Relaxed structures: Fd-3m TiW(100) [bcc (100)] on P4/mbm KAlF4(001)

5 cells of TiW(100) on 4 of KAlF4(001), with [031] along [100]; the film is strained by −0.6% and −0.6% in the plane and +0.9% along its normal. The learned potential PET-MAD placed the film on the substrate, for up to three pairs of terminations. DFT then relaxed up to 6 Å on each side of the interface, with the rest of the substrate held and the rest of the film rigid, and the same atoms of each slab alone.

The interface (24 Al, 96 F, 24 K, 40 Ti and 40 W atoms), relaxed in r2SCAN+rVV10:
224
Lattice="9.9631 0 0 0 9.9631 0 0 0 44.8" pbc="T T F"
K 4.971 2.484 6.804
K 9.953 2.484 6.804
K 4.971 7.466 6.804
K 9.953 7.466 6.804
F 2.482 2.501 7.459
F 7.463 2.501 7.459
F 4.96 4.974 7.458
F 9.942 4.974 7.458
F 2.482 7.482 7.459
F 7.463 7.482 7.459
F 4.96 9.956 7.458
F 9.942 9.956 7.458
Al 4.971 0 9.231
Al 9.953 0 9.231
F 1.517 0.964 9.228
F 6.499 0.964 9.228
F 4.023 1.542 9.229
F 9.004 1.542 9.229
Al 2.48 2.493 9.231
Al 7.462 2.493 9.231
F 0.935 3.437 9.231
F 5.917 3.437 9.231
Al 4.971 4.981 9.231
Al 9.953 4.981 9.231
F 1.517 5.946 9.228
F 6.499 5.946 9.228
F 4.023 6.524 9.229
F 9.004 6.524 9.229
Al 2.48 7.474 9.231
Al 7.462 7.474 9.231
F 0.935 8.418 9.231
F 5.917 8.418 9.231
F 3.441 4.021 9.25
F 8.423 4.021 9.25
F 3.441 9.003 9.25
F 8.423 9.003 9.25
F 4.978 0.007 11.002
F 9.96 0.007 11.002
F 2.476 2.484 11.002
F 7.458 2.484 11.002
F 4.978 4.989 11.002
F 9.96 4.989 11.002
F 2.476 7.465 11.002
F 7.458 7.465 11.002
K 2.491 0 12.312
K 7.472 0 12.312
K 0 2.491 12.312
K 4.982 2.491 12.312
K 2.491 4.982 12.312
K 7.472 4.982 12.312
K 0 7.472 12.312
K 4.982 7.472 12.312
F 0 0 13.606
F 4.982 0 13.606
F 2.491 2.491 13.606
F 7.472 2.491 13.606
F 0 4.982 13.606
F 4.982 4.982 13.606
F 2.491 7.472 13.606
F 7.472 7.472 13.606
Al 0 0 15.374
Al 4.982 0 15.374
F 1.546 0.945 15.374
F 6.527 0.945 15.374
F 4.037 1.546 15.374
F 9.018 1.546 15.374
Al 2.491 2.491 15.374
Al 7.472 2.491 15.374
F 0.945 3.436 15.374
F 5.926 3.436 15.374
F 3.436 4.037 15.374
F 8.417 4.037 15.374
Al 0 4.982 15.374
Al 4.982 4.982 15.374
F 1.546 5.926 15.374
F 6.527 5.926 15.374
F 4.037 6.527 15.374
F 9.018 6.527 15.374
Al 2.491 7.472 15.374
Al 7.472 7.472 15.374
F 0.945 8.417 15.374
F 5.926 8.417 15.374
F 3.436 9.018 15.374
F 8.417 9.018 15.374
F 0 0 17.143
F 4.982 0 17.143
F 2.491 2.491 17.143
F 7.472 2.491 17.143
F 0 4.982 17.143
F 4.982 4.982 17.143
F 2.491 7.472 17.143
F 7.472 7.472 17.143
K 2.491 0 18.436
K 7.472 0 18.436
K 0 2.491 18.436
K 4.982 2.491 18.436
K 2.491 4.982 18.436
K 7.472 4.982 18.436
K 0 7.472 18.436
K 4.982 7.472 18.436
F 4.868 0.108 19.725
F 9.875 0.092 19.738
F 2.566 2.401 19.745
F 7.596 2.398 19.728
F 4.865 5.084 19.734
F 2.592 7.359 19.748
F 7.573 7.366 19.727
F 9.88 5.078 19.751
F 0.92 3.42 21.335
F 5.911 3.417 21.253
F 0.937 8.394 21.304
F 5.907 8.405 21.256
F 1.515 0.913 21.491
F 6.495 0.923 21.462
Al 2.45 2.462 21.509
Al 7.444 2.472 21.485
F 3.405 3.997 21.497
F 8.391 4.012 21.492
Al 4.954 4.939 21.492
Al 9.936 4.957 21.515
F 1.515 5.901 21.515
F 6.492 5.895 21.478
Al 2.468 7.44 21.509
Al 7.432 7.447 21.486
F 3.409 8.985 21.483
F 8.391 8.984 21.477
Al 4.954 9.934 21.483
Al 9.942 9.924 21.498
F 3.973 1.487 21.667
F 8.956 1.48 21.681
F 3.985 6.46 21.689
F 8.953 6.473 21.672
F 7.287 2.56 23.238
F 7.288 7.54 23.238
F 5.045 9.8 23.238
F 2.323 2.522 23.273
F 0.036 4.85 23.283
F 5.044 4.778 23.25
F 2.358 7.521 23.275
F 0.057 9.79 23.254
K 2.553 0.024 23.841
K 7.522 0.076 23.791
K 2.54 5.008 23.848
K 7.501 5.046 23.838
Ti 1.528 1.764 26.913
Ti 5.504 3.685 26.898
Ti 9.548 5.68 26.919
Ti 3.546 7.65 26.899
Ti 7.52 9.647 27.022
W 4.558 0.702 27.166
W 8.516 2.692 27.161
W 2.539 4.685 27.23
W 6.528 6.691 27.172
W 0.526 8.676 27.155
Ti 4.541 5.684 28.449
Ti 2.537 9.675 28.4
W 9.522 0.707 28.503
Ti 6.526 1.708 28.453
W 3.543 2.678 28.511
Ti 0.536 3.695 28.464
W 7.52 4.688 28.486
W 1.543 6.702 28.506
Ti 8.526 7.665 28.461
W 5.518 8.67 28.513
Ti 0.554 8.682 30.049
Ti 4.527 0.698 30.051
W 1.544 1.694 30.073
Ti 8.514 2.698 30.053
W 5.531 3.693 30.075
Ti 2.542 4.691 30.057
W 9.513 5.685 30.077
Ti 6.527 6.676 30.054
W 3.535 7.682 30.072
W 7.522 9.671 30.085
Ti 9.516 0.704 31.69
W 6.524 1.7 31.699
Ti 3.537 2.694 31.688
W 0.546 3.692 31.699
Ti 7.521 4.688 31.687
W 4.534 5.685 31.697
Ti 1.544 6.684 31.688
W 8.519 7.677 31.7
Ti 5.526 8.673 31.691
W 2.54 9.67 31.693
W 4.532 0.703 33.267
Ti 1.543 1.699 33.267
W 8.517 2.696 33.267
Ti 5.528 3.692 33.267
W 2.539 4.688 33.267
Ti 9.514 5.684 33.267
W 6.525 6.681 33.267
Ti 3.536 7.677 33.267
W 0.547 8.674 33.267
Ti 7.521 9.67 33.267
W 9.513 0.703 34.847
W 3.535 2.695 34.847
W 7.521 4.688 34.847
W 1.543 6.68 34.847
W 5.528 8.673 34.847
Ti 6.521 1.698 34.885
Ti 0.544 3.691 34.885
Ti 4.529 5.683 34.885
Ti 8.514 7.676 34.885
Ti 2.536 9.668 34.885
Ti 4.531 0.702 36.482
W 1.544 1.698 36.464
Ti 8.516 2.695 36.482
W 5.529 3.69 36.464
Ti 2.538 4.687 36.482
W 9.514 5.683 36.464
Ti 6.524 6.68 36.482
W 3.536 7.675 36.464
Ti 0.546 8.673 36.482
W 7.522 9.668 36.464
W 6.526 1.695 37.828
W 0.548 3.688 37.828
W 4.533 5.681 37.828
W 8.519 7.673 37.828
W 2.541 9.666 37.828
Ti 9.517 0.707 38.082
Ti 3.54 2.7 38.082
Ti 7.525 4.693 38.082
Ti 1.547 6.685 38.082
Ti 5.532 8.678 38.082

The strained slab of Fd-3m TiW(100) [bcc (100)] alone (40 Ti and 40 W atoms), relaxed in r2SCAN+rVV10:
80
Lattice="9.9631 0 0 0 9.9631 0 0 0 25.6" pbc="T T F"
Ti 1.543 1.701 7.241
Ti 5.528 3.693 7.241
Ti 9.514 5.686 7.241
Ti 3.536 7.679 7.241
Ti 7.521 9.671 7.241
W 4.533 0.703 7.486
W 8.518 2.696 7.486
W 2.54 4.689 7.486
W 6.525 6.681 7.486
W 0.547 8.674 7.486
W 9.514 0.704 8.824
Ti 6.525 1.7 8.775
W 3.536 2.696 8.824
Ti 0.547 3.693 8.775
W 7.521 4.689 8.824
Ti 4.532 5.685 8.775
W 1.543 6.681 8.824
Ti 8.518 7.678 8.775
W 5.529 8.674 8.824
Ti 2.54 9.671 8.775
Ti 4.532 0.704 10.378
W 1.543 1.7 10.399
Ti 8.518 2.696 10.378
W 5.529 3.692 10.399
Ti 2.54 4.689 10.378
W 9.514 5.685 10.399
Ti 6.525 6.681 10.378
W 3.536 7.678 10.399
Ti 0.547 8.674 10.378
W 7.521 9.67 10.399
Ti 9.514 0.704 12.014
W 6.525 1.7 12.021
Ti 3.536 2.696 12.014
W 0.547 3.692 12.021
Ti 7.521 4.689 12.014
W 4.532 5.685 12.021
Ti 1.543 6.681 12.014
W 8.518 7.678 12.021
Ti 5.529 8.674 12.014
W 2.54 9.67 12.021
W 4.532 0.704 13.592
Ti 1.543 1.7 13.592
W 8.517 2.696 13.592
Ti 5.528 3.692 13.592
W 2.539 4.689 13.592
Ti 9.514 5.685 13.592
W 6.525 6.681 13.592
Ti 3.536 7.678 13.592
W 0.547 8.674 13.592
Ti 7.521 9.67 13.592
W 9.513 0.703 15.172
Ti 6.521 1.698 15.21
W 3.535 2.696 15.172
Ti 0.544 3.691 15.21
W 7.521 4.688 15.172
Ti 4.529 5.684 15.21
W 1.543 6.681 15.172
Ti 8.514 7.676 15.21
W 5.528 8.674 15.172
Ti 2.536 9.669 15.21
Ti 4.531 0.703 16.807
W 1.544 1.698 16.789
Ti 8.516 2.695 16.807
W 5.529 3.691 16.789
Ti 2.538 4.688 16.807
W 9.514 5.683 16.789
Ti 6.524 6.681 16.807
W 3.536 7.676 16.789
Ti 0.546 8.673 16.807
W 7.522 9.669 16.789
W 6.526 1.696 18.153
W 0.548 3.689 18.153
W 4.533 5.681 18.153
W 8.519 7.674 18.153
W 2.541 9.666 18.153
Ti 9.517 0.708 18.407
Ti 3.54 2.701 18.407
Ti 7.525 4.693 18.407
Ti 1.547 6.686 18.407
Ti 5.532 8.678 18.407
